Relaxed surfaces of Sr2Ag5Zn5 (Pmmm)

Miller indices refer to the conventional cell with roughly a = 4.5 Å, b = 5.5 Å, c = 10.0 Å. A slab's termination, or an adsorbate's site, needn't be the most stable one. Unless it was free, the lattice is the bulk crystal's, which may come from another functional.

A (001) slab (10 Ag, 4 Sr and 10 Zn atoms), relaxed in r2SCAN with the first 12 atoms held:
24
Lattice="4.4792 0 0 0 5.4548 0 0 0 33.2992" pbc="T T F"
Ag 2.24 0 12.586
Sr 0 2.727 12.586
Ag 0 0 14.344
Zn 2.24 1.364 15.067
Zn 2.24 4.091 15.067
Ag 0 2.727 15.827
Sr 0 0 17.472
Zn 2.24 2.727 17.472
Ag 0 2.727 19.117
Zn 2.24 1.364 19.877
Zn 2.24 4.091 19.877
Ag 0 0 20.6
Sr 0 0 7.589
Zn 2.24 2.727 7.926
Ag 0 2.727 9.398
Zn 2.24 1.313 10.109
Zn 2.24 4.141 10.109
Ag 0 0 10.797
Sr 0 2.727 22.349
Ag 2.24 0 22.377
Ag 0 0 24.38
Zn 2.24 1.405 24.724
Zn 2.24 4.05 24.724
Ag 0 2.727 25.387

A (001) slab (10 Ag, 4 Sr and 10 Zn atoms), relaxed in r2SCAN with the first 12 atoms held:
24
Lattice="4.4792 0 0 0 5.4548 0 0 0 33.1862" pbc="T T F"
Sr 0 0 12.586
Zn 2.24 2.727 12.586
Ag 0 2.727 14.231
Zn 2.24 1.364 14.991
Zn 2.24 4.091 14.991
Ag 0 0 15.714
Ag 2.24 0 17.472
Sr 0 2.727 17.472
Ag 0 0 19.23
Zn 2.24 1.364 19.953
Zn 2.24 4.091 19.953
Ag 0 2.727 20.713
Sr 0 2.727 7.657
Ag 2.24 0 7.825
Ag 0 0 9.491
Zn 2.24 1.399 10.179
Zn 2.24 4.056 10.179
Ag 0 2.727 10.923
Zn 2.24 2.727 22.332
Sr 0 0 22.369
Ag 0 2.727 24.236
Zn 2.24 1.323 24.623
Zn 2.24 4.132 24.623
Ag 0 0 25.367

A (011) slab (15 Ag, 6 Sr and 15 Zn atoms), relaxed in r2SCAN with the first 12 atoms held:
36
Lattice="4.4792 0 0 0 11.1914 0 0 0 28.1832" pbc="T T F"
Zn 2.24 2.553 12.463
Sr 0 5.317 12.482
Zn 2.24 8.082 12.501
Sr 0 10.913 12.482
Ag 0 2.586 14.007
Ag 0 8.083 14.062
Zn 2.24 3.883 14.845
Ag 2.24 1.051 14.863
Zn 2.24 6.647 14.863
Zn 2.24 9.411 14.882
Ag 0 5.211 15.665
Ag 0 10.708 15.72
Sr 0 2.68 7.602
Sr 0 8.215 7.718
Zn 2.24 5.419 7.939
Zn 2.24 11.07 7.869
Ag 0 11.132 9.277
Ag 0 5.396 9.36
Zn 2.24 3.901 10.05
Zn 2.24 1.27 10.095
Zn 2.24 6.832 10.107
Ag 2.24 9.566 10.108
Ag 0 2.559 10.871
Ag 0 8.055 10.97
Sr 0 2.391 17.216
Zn 2.24 5.212 17.219
Sr 0 7.962 17.225
Zn 2.24 10.72 17.248
Ag 0 5.252 18.976
Ag 0 10.718 19.004
Zn 2.24 0.944 19.489
Ag 2.24 3.671 19.509
Zn 2.24 6.628 19.489
Zn 2.24 9.3 19.492
Ag 0 7.975 20.223
Ag 0 2.171 20.264

A (010) slab (10 Ag, 4 Sr and 10 Zn atoms), relaxed in r2SCAN with the first 12 atoms held:
24
Lattice="4.4792 0 0 0 9.772 0 0 0 24.9462" pbc="T T F"
Sr 0 0 10.427
Ag 0 3.128 10.427
Ag 2.24 4.886 10.427
Ag 0 6.644 10.427
Zn 2.24 2.405 11.791
Zn 2.24 7.367 11.791
Zn 2.24 0 13.155
Ag 0 1.645 13.155
Sr 0 4.886 13.155
Ag 0 8.127 13.155
Zn 2.24 2.405 14.518
Zn 2.24 7.367 14.518
Sr 0 4.886 7.732
Ag 0 1.511 7.786
Ag 0 8.261 7.786
Zn 2.24 0 7.869
Zn 2.24 2.469 8.962
Zn 2.24 7.303 8.962
Ag 2.24 4.886 15.753
Ag 0 3.213 15.919
Ag 0 6.559 15.919
Sr 0 0 16.173
Zn 2.24 2.442 17.056
Zn 2.24 7.33 17.056

A (120) slab (25 Ag, 10 Sr and 25 Zn atoms), relaxed in r2SCAN with the first 14 atoms held:
60
Lattice="9.772 0 0 0 10.4885 0 0 0 27.0477" pbc="T T F"
Zn 0 4.32 12.359
Ag 4.886 9.565 12.359
Sr 0 0.989 13.524
Ag 3.128 0.989 13.524
Ag 6.644 0.989 13.524
Zn 2.405 3.611 13.524
Zn 7.367 3.611 13.524
Ag 1.645 6.233 13.524
Sr 4.886 6.233 13.524
Ag 8.127 6.233 13.524
Zn 2.405 8.855 13.524
Zn 7.367 8.855 13.524
Ag 4.886 2.902 14.689
Zn 0 8.146 14.689
Ag 4.886 1.764 8.115
Sr 0 3.965 8.697
Sr 4.886 9.032 8.736
Ag 3.173 3.813 8.904
Ag 6.599 3.813 8.904
Ag 1.583 9.007 8.909
Ag 8.189 9.007 8.909
Zn 2.483 1.116 8.991
Zn 7.289 1.116 8.991
Zn 2.398 6.421 9.015
Zn 7.374 6.421 9.015
Zn 0 0.469 9.966
Ag 4.886 5.714 10.067
Ag 1.54 2.42 11.149
Ag 8.232 2.42 11.149
Sr 4.886 2.381 11.228
Zn 2.415 4.975 11.246
Zn 7.357 4.975 11.246
Sr 0 7.587 11.183
Ag 3.189 7.659 11.224
Ag 6.583 7.659 11.224
Zn 2.35 10.23 11.244
Zn 7.422 10.23 11.244
Zn 2.415 2.234 15.803
Zn 7.357 2.234 15.803
Sr 0 4.816 15.784
Zn 2.443 7.467 15.82
Zn 7.329 7.467 15.82
Ag 1.567 10.025 15.847
Ag 8.205 10.025 15.847
Sr 4.886 10.105 15.831
Ag 3.206 4.82 15.882
Ag 6.566 4.82 15.882
Zn 0 1.482 16.99
Ag 4.886 6.719 17.147
Zn 2.445 0.83 18.016
Zn 7.327 0.83 18.016
Ag 1.559 3.379 18.138
Ag 8.213 3.379 18.138
Zn 2.317 6.128 18.058
Zn 7.455 6.128 18.058
Ag 3.224 8.759 18.129
Ag 6.548 8.759 18.129
Sr 4.886 3.295 18.262
Sr 0 8.703 18.42
Zn 0 5.412 18.878
